Relaxed surfaces of Pt2SiAl (Pmn21)

Miller indices refer to the conventional cell with roughly a = 3.5 Å, b = 5.6 Å, c = 6.2 Å. A slab's termination, or an adsorbate's site, needn't be the most stable one. Unless it was free, the lattice is the bulk crystal's, which may come from another functional.

A (101) slab (6 Al, 12 Pt and 6 Si atoms), relaxed in RPBE with the first 14 atoms held:
24
Lattice="5.6951 0 0 0 7.1886 0 0 0 22.4192" pbc="T T F"
Al 3.249 1.395 6.138
Al 2.446 4.989 6.138
Pt 1.348 2.857 6.808
Pt 4.347 6.451 6.808
Pt 4.258 3.498 7.007
Pt 1.437 7.093 7.007
Si 5.313 1.378 7.792
Si 0.382 4.972 7.792
Al 2.469 3.247 8.952
Al 3.226 6.841 8.952
Pt 1.365 1.137 9.798
Pt 4.33 4.731 9.798
Pt 4.301 1.725 10.133
Pt 1.394 5.32 10.133
Si 0.401 3.189 10.922
Si 5.294 6.783 10.922
Al 2.509 1.401 12.057
Al 3.186 4.996 12.057
Pt 4.322 2.908 13.046
Pt 1.373 6.503 13.046
Pt 1.412 3.493 13.119
Pt 4.283 7.088 13.119
Si 0.411 1.391 13.738
Si 5.284 4.985 13.738

A (101) slab with H added as an adsorbate (6 Al, 1 H, 12 Pt and 6 Si atoms), relaxed in RPBE with the first 14 atoms held:
25
Lattice="5.6951 0 0 0 7.1886 0 0 0 22.4192" pbc="T T F"
Al 3.249 1.395 6.138
Al 2.446 4.989 6.138
Pt 1.348 2.857 6.808
Pt 4.347 6.451 6.808
Pt 4.258 3.498 7.007
Pt 1.437 7.093 7.007
Si 5.313 1.378 7.792
Si 0.382 4.972 7.792
Al 2.469 3.247 8.952
Al 3.226 6.841 8.952
Pt 1.365 1.137 9.798
Pt 4.33 4.731 9.798
Pt 4.301 1.725 10.133
Pt 1.394 5.32 10.133
Si 0.386 3.202 10.939
Si 5.303 6.786 10.921
Al 2.479 1.48 12.063
Al 3.209 5.065 12.093
Pt 4.354 2.961 12.924
Pt 1.328 6.548 12.983
Pt 1.407 3.579 13.11
Pt 4.263 7.167 13.053
Si 0.411 1.451 13.722
Si 5.25 5.047 13.905
H 4.939 5.103 15.375

A (101) slab with H added as an adsorbate (6 Al, 1 H, 12 Pt and 6 Si atoms), relaxed in RPBE with the first 14 atoms held:
25
Lattice="5.6951 0 0 0 7.1886 0 0 0 22.4192" pbc="T T F"
Si 0.413 1.379 6.159
Si 5.282 4.973 6.159
Pt 1.423 3.486 6.763
Pt 4.272 7.08 6.763
Pt 4.331 2.898 6.873
Pt 1.365 6.492 6.873
Al 2.511 1.392 7.857
Al 3.184 4.986 7.857
Si 0.43 3.189 8.952
Si 5.265 6.784 8.952
Pt 4.301 1.725 9.786
Pt 1.394 5.32 9.786
Pt 1.365 1.137 10.121
Pt 4.33 4.731 10.121
Al 2.501 3.238 10.909
Al 3.193 6.846 10.914
Si 0.386 4.935 12.137
Si 5.274 1.338 12.188
Pt 4.256 3.447 12.836
Pt 1.469 7.069 12.881
Pt 1.385 2.793 13.042
Pt 4.342 6.428 13.024
Al 2.462 4.942 13.739
Al 3.256 1.361 14.115
H 3.552 1.317 15.69

A (101) slab with CO added as an adsorbate (6 Al, 1 C, 1 O, 12 Pt and 6 Si atoms), relaxed in RPBE with the first 14 atoms held:
26
Lattice="5.6951 0 0 0 7.1886 0 0 0 22.4192" pbc="T T F"
Al 3.249 1.395 6.138
Al 2.446 4.989 6.138
Pt 1.348 2.857 6.808
Pt 4.347 6.451 6.808
Pt 4.258 3.498 7.007
Pt 1.437 7.093 7.007
Si 5.313 1.378 7.792
Si 0.382 4.972 7.792
Al 2.469 3.247 8.952
Al 3.226 6.841 8.952
Pt 1.365 1.137 9.798
Pt 4.33 4.731 9.798
Pt 4.301 1.725 10.133
Pt 1.394 5.32 10.133
Si 0.389 3.194 10.928
Si 5.295 6.789 10.934
Al 2.518 1.423 12.068
Al 3.234 5.019 12.06
Pt 4.344 2.927 13.037
Pt 1.375 6.502 12.976
Pt 1.43 3.542 13.093
Pt 4.296 7.099 13.132
Si 0.43 1.407 13.784
Si 5.293 5 13.825
C 0.841 1.402 15.606
O 1.021 1.375 16.749

A (101) slab with CO added as an adsorbate (6 Al, 1 C, 1 O, 12 Pt and 6 Si atoms), relaxed in RPBE with the first 14 atoms held:
26
Lattice="5.6951 0 0 0 7.1886 0 0 0 22.4192" pbc="T T F"
Si 0.413 1.379 6.159
Si 5.282 4.973 6.159
Pt 1.423 3.486 6.763
Pt 4.272 7.08 6.763
Pt 4.331 2.898 6.873
Pt 1.365 6.492 6.873
Al 2.511 1.392 7.857
Al 3.184 4.986 7.857
Si 0.43 3.189 8.952
Si 5.265 6.784 8.952
Pt 4.301 1.725 9.786
Pt 1.394 5.32 9.786
Pt 1.365 1.137 10.121
Pt 4.33 4.731 10.121
Al 3.215 6.84 10.878
Al 2.463 3.241 11.037
Si 5.398 1.396 12.068
Si 0.435 4.94 12.092
Pt 4.296 3.5 12.834
Pt 1.479 7.087 12.835
Pt 4.401 6.44 13.016
Pt 1.358 2.905 13.528
Al 3.316 1.369 13.636
Al 2.533 5.049 13.791
C 0.797 2.656 15.359
O 0.451 2.527 16.458

A (101) slab (6 Al, 12 Pt and 6 Si atoms), relaxed in RPBE with the first 14 atoms held:
24
Lattice="5.6951 0 0 0 7.1886 0 0 0 22.4192" pbc="T T F"
Si 0.413 1.379 6.159
Si 5.282 4.973 6.159
Pt 1.423 3.486 6.763
Pt 4.272 7.08 6.763
Pt 4.331 2.898 6.873
Pt 1.365 6.492 6.873
Al 2.511 1.392 7.857
Al 3.184 4.986 7.857
Si 0.43 3.189 8.952
Si 5.265 6.784 8.952
Pt 4.301 1.725 9.786
Pt 1.394 5.32 9.786
Pt 1.365 1.137 10.121
Pt 4.33 4.731 10.121
Al 2.505 3.245 10.917
Al 3.191 6.838 10.922
Si 5.311 1.345 12.116
Si 0.382 4.941 12.113
Pt 4.263 3.464 12.896
Pt 1.432 7.059 12.898
Pt 1.355 2.826 13.058
Pt 4.338 6.419 13.064
Al 3.244 1.361 13.751
Al 2.448 4.954 13.754
